Relaxed surfaces of PbSr2O4 (Pbam)

Miller indices refer to the conventional cell with roughly a = 6.2 Å, b = 10.1 Å, c = 3.5 Å. A slab's termination, or an adsorbate's site, needn't be the most stable one. Unless it was free, the lattice is the bulk crystal's, which may come from another functional.

A (111) slab (32 O, 8 Pb and 16 Sr atoms), relaxed in r2SCAN:
56
Lattice="7.098 0 0 1.7381 10.5807 0 0 0 26.0738" pbc="T T F"
O 1.868 2.829 7.749
Sr 3.064 8.186 7.961
Sr 6.587 2.55 8.224
O 4.866 4.209 8.213
O 2.103 10.328 8.268
O 7.829 7.739 8.445
O 4.728 1.023 8.849
Pb 2.832 4.285 8.814
Pb 7.228 9.696 8.903
Sr 5.926 6.225 8.98
Sr 2.291 0.894 9.243
O 5.085 8.886 9.209
O 3.345 6.274 9.466
O 7.794 4.759 9.726
O 7.325 1.827 10.566
O 3.041 3.283 10.753
Sr 1.418 7.073 10.874
O 7.443 9.473 11.055
Sr 4.91 1.763 11.261
O 6.052 6.818 11.413
Pb 0.912 3.552 11.581
Pb 5.331 8.796 11.581
O 2.932 0.209 11.68
Sr 4.09 5.364 11.908
O 3.302 8.067 12.224
Sr 2.242 10.549 12.266
O 5.963 3.818 12.57
O 1.657 5.278 12.584
O 5.587 0.9 13.49
O 1.28 2.361 13.504
Sr 6.74 6.21 13.808
O 5.679 8.692 13.849
Sr 3.153 0.814 14.165
O 4.311 5.969 14.394
Pb 6.332 2.627 14.493
Pb 3.651 7.963 14.493
O 2.93 9.941 14.661
Sr 2.334 4.415 14.813
O 1.539 7.286 15.019
Sr 7.564 9.686 15.2
O 4.203 2.896 15.321
O 7.016 4.351 15.508
O 6.548 1.419 16.348
O 5.636 10.485 16.607
Sr 4.952 5.284 16.83
O 3.897 7.873 16.865
Sr 3.055 10.534 17.093
O 2.516 5.155 17.225
Pb 1.753 7.063 17.171
Pb 4.412 1.893 17.26
O 8.251 9.02 17.629
Sr 0.657 3.628 17.85
O 6.879 6.431 17.806
O 2.377 1.969 17.86
Sr 5.918 8.573 18.113
O 5.375 3.35 18.325

A (101) slab (32 O, 8 Pb and 16 Sr atoms), relaxed in r2SCAN:
56
Lattice="7.098 0 0 0 10.1309 0 0 0 27.7633" pbc="T T F"
O 4.556 1.789 8.153
O 0.467 0.433 8.327
Sr 1.359 8.46 8.371
Sr 2.178 2.049 8.651
Pb 5.49 0.081 8.755
O 6.07 8.175 8.888
O 3.375 9.396 9.384
O 3.027 4.641 9.456
O 0.297 3.232 9.713
Sr 4.184 6.88 9.835
Sr 4.966 3.262 10.128
Pb 1.099 5.024 10.337
O 1.645 7.069 10.389
O 5.674 0.476 10.906
O 6.064 5.651 10.958
O 2.905 1.9 11.085
Sr 6.761 8.266 11.415
Pb 3.584 10.076 11.56
Sr 0.484 1.774 11.763
O 4.325 8.123 12.022
O 1.333 4.6 12.443
O 1.553 9.561 12.433
O 5.618 3.133 12.645
Sr 2.361 6.921 12.955
Pb 6.269 5.077 13.154
Sr 3.19 3.196 13.283
O 7.007 7.013 13.583
O 3.947 0.511 13.769
O 4.239 5.576 13.994
O 1.178 1.948 14.18
Sr 4.995 8.261 14.48
Pb 1.917 0.011 14.609
Sr 5.824 1.856 14.808
O 2.568 8.198 15.118
O 6.632 4.496 15.33
O 6.852 9.666 15.32
O 3.86 3.058 15.741
Sr 0.603 6.84 16
Pb 4.602 5.011 16.203
Sr 1.425 3.2 16.349
O 5.281 6.965 16.678
O 2.121 0.585 16.805
O 2.512 5.541 16.857
O 6.54 2.003 17.374
Pb 7.087 10.089 17.426
Sr 3.219 8.327 17.635
Sr 4.002 1.815 17.929
O 0.791 8.298 18.051
O 5.159 9.707 18.307
O 4.811 4.331 18.379
O 2.115 3.109 18.876
Pb 2.695 5.146 19.008
Sr 6.008 7.114 19.112
Sr 6.827 3.395 19.392
O 0.62 5.499 19.436
O 3.629 6.855 19.61

A (001) slab (24 O, 6 Pb and 12 Sr atoms), relaxed in r2SCAN:
42
Lattice="6.1681 0 0 0 10.1309 0 0 0 25.9372" pbc="T T F"
O 5.491 1.861 7.706
O 0.677 8.27 7.706
Pb 0 0 8.031
Sr 3.633 1.894 9.437
Sr 0.477 3.351 9.42
Sr 5.691 6.78 9.42
Sr 2.535 8.237 9.437
O 1.488 0.542 9.498
O 4.68 9.589 9.498
O 4.599 4.489 9.652
O 1.57 5.642 9.652
Pb 3.084 5.065 11.096
O 5.359 1.929 11.171
O 2.265 3.073 11.173
O 3.903 7.058 11.173
O 0.809 8.202 11.171
Pb 0 0 11.36
Sr 0.45 3.239 12.948
Sr 5.718 6.892 12.948
O 1.388 0.511 12.985
Sr 3.534 1.827 12.99
O 4.472 4.554 12.952
O 1.696 5.577 12.952
Sr 2.634 8.304 12.99
O 4.781 9.62 12.985
Pb 3.084 5.065 14.577
Pb 0 0 14.841
O 5.349 1.992 14.764
O 2.275 3.137 14.766
O 3.893 6.994 14.766
O 0.819 8.138 14.764
O 1.514 0.577 16.285
O 4.654 9.554 16.285
O 4.572 4.523 16.439
O 1.596 5.608 16.439
Sr 3.561 1.714 16.517
Sr 0.549 3.171 16.5
Sr 5.619 6.96 16.5
Sr 2.607 8.416 16.517
Pb 3.084 5.065 17.906
O 2.407 3.204 18.232
O 3.761 6.927 18.232

A (011) slab (32 O, 8 Pb and 16 Sr atoms), relaxed in r2SCAN:
56
Lattice="6.1681 0 0 0 10.7225 0 0 0 28.2948" pbc="T T F"
O 2.306 3.054 7.672
Sr 2.541 8.638 7.836
Pb 3.026 4.67 8.633
O 4.433 9.684 8.577
O 3.703 6.574 8.74
O 1.42 10.714 8.675
Sr 3.517 1.151 8.933
Sr 0.526 2.412 9.367
O 0.921 7.792 9.366
O 4.567 3.697 9.745
Pb 6.124 9.63 9.893
O 1.65 4.647 10.28
Sr 5.72 6.066 10.42
O 5.367 0.789 10.66
O 2.302 1.846 11.018
Sr 2.633 7.351 11.079
O 4.814 8.485 11.487
Pb 3.107 3.61 11.808
O 1.405 9.516 11.857
Sr 3.574 0.001 12.233
O 3.948 5.481 12.223
O 0.855 6.571 12.639
Sr 0.479 1.311 12.728
O 4.512 2.594 13.191
Pb 0.038 8.444 13.234
O 1.733 3.569 13.545
Sr 5.746 4.816 13.889
O 5.372 10.256 13.961
O 2.288 0.65 14.334
Sr 2.662 6.09 14.406
O 4.817 7.337 14.75
Pb 3.122 2.463 15.061
O 1.427 8.312 15.104
Sr 3.563 9.595 15.567
O 3.94 4.336 15.656
Sr 0.49 0.183 16.062
O 0.864 5.426 16.072
O 4.489 1.39 16.438
Pb 0.023 7.296 16.487
O 1.73 2.421 16.808
Sr 5.717 3.555 17.216
O 5.386 9.06 17.276
O 2.283 10.117 17.635
Sr 2.636 4.84 17.875
O 4.734 6.26 18.015
Pb 3.04 1.277 18.401
O 1.483 7.209 18.55
O 4.005 3.115 18.929
Sr 3.61 8.494 18.928
Sr 0.433 9.755 19.362
O 4.504 0.192 19.62
O 0.619 4.332 19.554
O 1.349 1.223 19.718
Pb 6.11 6.237 19.662
Sr 5.625 2.268 20.459
O 5.39 7.852 20.622
